Relaxed crystal structures

Ni2TiO4 (I4/mmm), relaxed in r2SCAN+U:
{"group": "I4/mmm", "cell": {"a": 4.029, "c": 8.608}, "sites": [["Ti", "2a", 0, 0, 0], ["Ni", "4d", 0, 0.5, 0.25], ["O", "4c", 0, 0.5, 0], ["O", "4e", 0, 0, 0.2268]]}

La3Ni2O6 (I4/mmm), relaxed in r2SCAN+U:
{"group": "I4/mmm", "cell": {"a": 3.961, "c": 19.421}, "sites": [["La", "2b", 0, 0, 0.5], ["La", "4e", 0, 0, 0.3162], ["Ni", "4e", 0, 0, 0.083], ["O", "8g", 0, 0.5, 0.0833], ["O", "4d", 0, 0.5, 0.25]]}

Ni4PdO5 (I4/m), relaxed in r2SCAN+U:
{"group": "I4/m", "cell": {"a": 6.722, "c": 4.278}, "sites": [["Pd", "2a", 0, 0, 0], ["Ni", "8h", 0.1985, 0.397, 0], ["O", "2b", 0, 0, 0.5], ["O", "8h", 0.3144, 0.1069, 0]]}
